Relaxed surfaces of RbBa2GeFO4 (I4/mcm)

Miller indices refer to the conventional cell with roughly a = 7.5 Å, c = 11.3 Å. A slab's termination, or an adsorbate's site, needn't be the most stable one. Unless it was free, the lattice is the bulk crystal's, which may come from another functional.

A (101) slab (16 Ba, 8 F, 8 Ge, 32 O and 8 Rb atoms), relaxed in r2SCAN:
72
Lattice="7.7364 0 0 -0.4341 13.1397 0 0 0 28.3973" pbc="T T F"
F 7.039 13.098 8.107
O 6.483 7.547 8.538
O 3.072 0.939 8.671
Ba 0.655 2.108 8.967
Ba 4.298 8.861 9.051
O 1.47 8.708 9.251
Rb 1.273 11.689 9.291
O 5.613 2.34 9.445
Rb 5.478 5.16 9.517
O 2.891 3.634 9.643
Ge 7.452 8.564 9.58
Ge 3.856 2.128 9.672
O 6.516 10.072 9.752
Ba 5.352 12.664 9.874
Ba 1.707 5.981 10.024
F 3.604 10.797 10.834
F -0.012 4.297 10.98
O 3.929 7.29 10.987
O 0.326 0.813 11.134
O -0.163 7.715 11.16
O 3.891 1.388 11.306
Ba 6.03 2.513 12.248
Ba 1.879 9.122 12.205
O 4.778 4.84 12.424
O 0.655 11.395 12.441
Ge 3.895 6.363 12.517
Rb 2.043 3.119 12.626
Rb 5.726 9.759 12.605
Ge -0.218 12.927 12.577
O 2.144 6.181 12.692
O 5.762 12.76 12.705
Ba 7.244 6.128 13.122
Ba 3.133 12.718 13.057
O 4.67 7.148 13.885
O 0.985 0.499 14.006
F 0.022 8.599 14.14
F 4.063 2.029 14.258
O 3.1 10.129 14.392
O 7.152 3.48 14.512
Ba 4.577 4.501 15.276
Ba 0.518 11.049 15.34
O 1.942 4.447 15.705
O 5.626 11.008 15.693
Rb 6.096 0.869 15.792
Rb 2.042 7.509 15.771
Ge 3.87 10.841 15.821
Ge 0.191 4.265 15.88
O 7.044 5.788 15.973
O 2.996 12.372 15.957
Ba 5.791 8.115 16.149
Ba 2.206 1.506 16.192
O 0.194 9.24 17.092
O 4.248 2.914 17.237
O 3.76 9.815 17.263
O 0.157 3.338 17.41
F 4.097 6.331 17.417
F 0.047 12.97 17.563
Ba 2.378 4.647 18.374
Ba 6.035 11.104 18.523
O 5.305 0.556 18.645
Ge 0.229 8.5 18.725
Ge 4.37 2.064 18.817
O 1.194 6.994 18.754
Rb 6.344 5.468 18.88
O 6.208 8.288 18.953
O 2.615 1.92 19.146
Rb 2.379 12.079 19.106
Ba 7.523 1.767 19.346
Ba 3.431 8.52 19.43
O 1.013 9.689 19.726
O 5.339 3.081 19.859
F 4.348 10.669 20.291

A (101) slab (8 Ba, 4 F, 4 Ge, 16 O and 4 Rb atoms), relaxed in r2SCAN with the first 15 atoms held:
36
Lattice="7.5162 0 0 -3.7581 6.7623 0 0 0 28.2656" pbc="T T F"
Ba 2.405 3.922 12.199
O 0.963 1.726 12.466
Ge 0 0.248 12.636
Rb 3.758 0.248 12.636
O -2.795 5.533 12.807
Ba -1.353 3.337 13.074
O 6.553 0.655 14.067
F 3.758 2.585 14.199
O 0.963 4.515 14.33
Ba 1.353 1.833 15.323
O -0.963 6.4 15.59
Ge 0 4.922 15.761
Rb 3.758 4.922 15.761
O -0.963 3.445 15.931
Ba 5.111 1.249 16.198
F -3.606 6.514 8.162
O 5.244 2.161 8.68
Ba 1.584 6.233 8.982
Rb 0.416 2.169 9.311
O 2.812 3.706 9.509
Ge 3.864 2.278 9.721
O 3.05 0.701 9.796
Ba -2.334 5.276 9.871
F -0.009 4.571 11.027
O 2.784 6.595 11.237
O 4.524 2.706 11.344
O 0.841 5.315 17.321
O 2.913 2.304 17.384
F -0.034 0.483 17.603
Ba -1.358 6.55 18.283
Rb -0.301 2.938 18.846
O 4.582 4.343 18.778
Ge 3.638 2.82 18.94
O 4.601 1.345 19.271
Ba 2.333 5.741 19.326
O 2.28 3.262 19.96

A (112) slab (12 Ba, 6 F, 6 Ge, 24 O and 6 Rb atoms), relaxed in r2SCAN:
54
Lattice="7.7364 0 0 0 10.6295 0 0 0 27.4863" pbc="T T F"
Ba 5.999 0.772 8.149
Rb 0.796 5.247 8.165
O 0.172 2.479 8.318
O 6.595 9.372 9.201
O 6.493 6.636 9.304
O 1.482 7.843 9.494
Ba 4.187 7.85 9.451
F 3.768 0.06 9.601
F 3.351 5.257 9.816
Ge 7.481 7.976 9.84
Ge 7.526 2.642 10.026
O 5.76 2.435 10.099
Ba 3.141 2.651 10.455
O 0.492 4.066 10.778
O 0.596 1.35 10.928
O 7.527 8.078 11.619
Rb 5.678 5.225 11.676
Ba 1.81 9.897 11.688
Ba 1.788 6.058 11.839
Rb 5.672 0.002 11.882
O 4.025 7.969 11.987
O 3.109 1.283 12.91
O 3.106 3.988 12.895
Ba 0.547 2.644 13.306
O 5.657 2.641 13.575
F 0 0 13.743
Ge 3.903 2.641 13.726
F 0 5.315 13.743
Ge 3.833 7.989 13.76
O 2.08 7.988 13.911
Ba 7.19 7.986 14.18
O 4.63 6.641 14.592
O 4.627 9.346 14.576
O 3.711 2.661 15.499
Ba 5.949 4.572 15.647
Rb 2.064 10.627 15.604
Ba 5.927 0.733 15.798
Rb 2.059 5.404 15.81
O 0.209 2.551 15.868
O 7.14 9.279 16.559
O 7.245 6.563 16.708
Ba 4.595 7.979 17.031
O 1.977 8.195 17.387
Ge 0.211 7.987 17.461
Ge 0.255 2.654 17.647
F 4.386 5.372 17.67
F 3.968 10.57 17.885
Ba 3.55 2.779 18.036
O 6.254 2.786 17.992
O 1.244 3.994 18.182
O 1.141 1.258 18.286
O 7.564 8.151 19.168
Rb 6.94 5.382 19.321
Ba 1.737 9.858 19.337

A (100) slab (12 Ba, 6 F, 6 Ge, 24 O and 6 Rb atoms), relaxed in r2SCAN:
54
Lattice="7.5162 0 0 0 11.2437 0 0 0 26.1221" pbc="T T F"
Ba 2.837 0 8.098
Ba 4.679 5.622 8.098
O 4.8 1.759 8.402
O 2.716 3.863 8.402
O 2.716 7.381 8.402
O 4.8 9.484 8.402
F 0.398 0 9.263
Rb 0 2.811 9.299
F 7.118 5.622 9.263
Rb 0 8.433 9.299
Ge 3.758 2.811 9.355
Ge 3.758 8.433 9.355
O 2.885 1.589 10.29
O 4.631 4.033 10.29
O 4.631 7.211 10.29
O 2.885 9.655 10.29
Ba 5.328 0 10.55
Ba 2.188 5.622 10.55
Ba 1.439 0 11.752
Ba 6.077 5.622 11.752
O 6.566 1.697 12.071
O 0.95 3.925 12.071
O 0.95 7.318 12.071
O 6.566 9.547 12.071
F 3.758 0 13.061
Ge 0 2.811 13.061
Rb 3.758 2.811 13.061
F 3.758 5.622 13.061
Ge 0 8.433 13.061
Rb 3.758 8.433 13.061
O 0.95 1.697 14.051
O 6.566 3.925 14.051
O 6.566 7.318 14.051
O 0.95 9.547 14.051
Ba 6.077 0 14.37
Ba 1.439 5.622 14.37
Ba 2.188 0 15.572
Ba 5.328 5.622 15.572
O 4.631 1.589 15.832
O 2.885 4.033 15.832
O 2.885 7.211 15.832
O 4.631 9.655 15.832
Rb 0 2.811 16.823
Ge 3.758 2.811 16.767
Rb 0 8.433 16.823
Ge 3.758 8.433 16.767
F 7.118 0 16.859
F 0.398 5.622 16.859
O 2.716 1.759 17.72
O 4.8 3.863 17.72
O 4.8 7.381 17.72
O 2.716 9.484 17.72
Ba 4.679 0 18.024
Ba 2.837 5.622 18.024

A (110) slab (8 Ba, 4 F, 4 Ge, 16 O and 4 Rb atoms), relaxed in r2SCAN with the first 10 atoms held:
36
Lattice="7.7364 0 0 -0.4341 7.7242 0 0 0 25.7855" pbc="T T F"
O 3.045 0.779 11.969
O 0.607 3.084 11.969
Ba 5.477 5.793 12.521
F 0 0 13.265
Rb 5.694 1.931 13.265
F 3.651 3.862 13.265
Rb 1.609 5.793 13.265
Ba 1.826 1.931 14.009
O 6.696 4.641 14.56
O 4.258 6.946 14.56
F 3.869 4.092 8.018
F 7.085 7.494 8.018
Rb 5.694 1.931 8.151
Rb 1.609 5.793 8.151
Ba 5.477 5.793 8.91
O 3.192 0.639 9.193
O 0.459 3.223 9.193
Ba 0.563 0.595 10.487
Ba 3.088 3.267 10.487
Ge 7.491 3.889 10.648
Ge 3.462 7.698 10.648
O 5.665 0.181 10.657
O 5.722 3.681 10.657
O -0.137 5.666 10.657
O 3.354 5.92 10.657
Ge 3.86 0.008 15.939
Ge -0.209 3.854 15.939
O 3.89 1.805 15.952
O 7.498 2.058 15.952
O 1.583 3.985 15.952
Ba 4.244 4.489 16.033
Ba 6.709 7.097 16.033
O 1.634 7.601 15.952
O 6.709 4.628 17.258
O 4.245 6.958 17.258
Ba 1.826 1.931 17.536

A (301) slab (20 Ba, 10 F, 10 Ge, 40 O and 10 Rb atoms), relaxed in r2SCAN with the first 37 atoms held:
90
Lattice="7.5162 0 0 -3.7581 17.2792 0 0 0 29.2773" pbc="T T F"
F 0 5.487 12.193
O 2.795 1.428 12.275
Ba 1.353 16.985 12.291
O 4.721 3.64 12.768
Rb 0 8.231 12.805
Ge 3.758 8.231 12.805
O 4.721 12.821 12.841
O 2.795 15.034 13.334
Ba -2.405 16.756 13.318
F 0 10.975 13.416
Ba 2.405 5.193 13.514
O 4.721 6.915 13.498
O 2.795 9.128 13.991
Rb 0 13.718 14.027
Ge 3.758 13.718 14.027
O 6.553 1.029 14.064
Ba 6.163 4.964 14.541
O 0.963 3.242 14.557
F 0 16.462 14.639
Ba 5.111 10.68 14.736
O 2.795 12.403 14.721
O -2.795 14.615 15.214
Ge 0 1.926 15.25
Rb 3.758 1.926 15.25
O 0.963 6.517 15.286
O -0.963 8.729 15.779
Ba 1.353 10.451 15.764
O 0.963 0.611 15.943
F 3.758 4.67 15.861
Ba 2.405 16.168 15.959
O 6.553 2.823 16.436
Ge 0 7.414 16.473
Rb 3.758 7.414 16.473
O -0.963 12.004 16.509
O 0.963 14.217 17.002
Ba -1.353 15.939 16.986
F 3.758 10.157 17.084
O -0.886 10.093 8.384
O 1.449 8.158 8.46
Ba 0.898 11.937 8.576
Rb 4.008 9.117 9.026
Ge 0.067 8.9 9.248
O -1.051 13.641 9.244
Ba 2.802 0.223 9.74
F 3.345 11.723 9.684
O 0.985 15.767 9.713
Ba 1.386 6.094 9.881
O -0.861 7.505 9.905
O 4.72 1.885 10.412
Ge -0.027 14.496 10.391
Rb 3.693 14.525 10.382
O 0.691 9.983 10.532
F 0.394 0.003 10.868
O 2.759 4.059 10.86
Ba -1.54 11.51 11.023
Ba 5.103 5.837 11.064
O 0.878 13.131 11.056
Ge 3.748 2.758 11.58
O 2.866 7.273 11.57
O -0.926 15.485 11.567
Rb -0.029 2.582 11.761
O 4.706 9.488 12.028
Ba 2.315 11.26 12.13
O -0.993 6.117 17.113
Ba 1.444 4.421 17.226
O 4.659 0.162 17.625
O 0.958 8.333 17.633
Rb 3.8 12.998 17.624
Ge 0.043 12.857 17.691
O 2.833 2.47 18.21
O 1.139 11.61 18.287
F 3.391 15.658 18.349
Ba 5.377 4.169 18.383
Ba -1.375 9.744 18.42
O 3.122 5.551 18.703
Ge 3.78 1.126 18.846
Rb 0.066 1.114 18.925
O -0.922 13.731 18.868
O 4.518 8.044 19.359
Ba 0.957 15.386 19.536
O -0.973 17.104 19.507
F 0.392 3.93 19.623
Ba 2.189 9.458 19.599
O 4.818 1.941 19.999
Ge 3.681 6.633 20.021
F -0.132 9.458 20.543
Ba 2.809 3.683 20.717
O 4.669 5.417 20.846
Rb -0.388 6.749 20.897
O 2.292 7.193 20.897
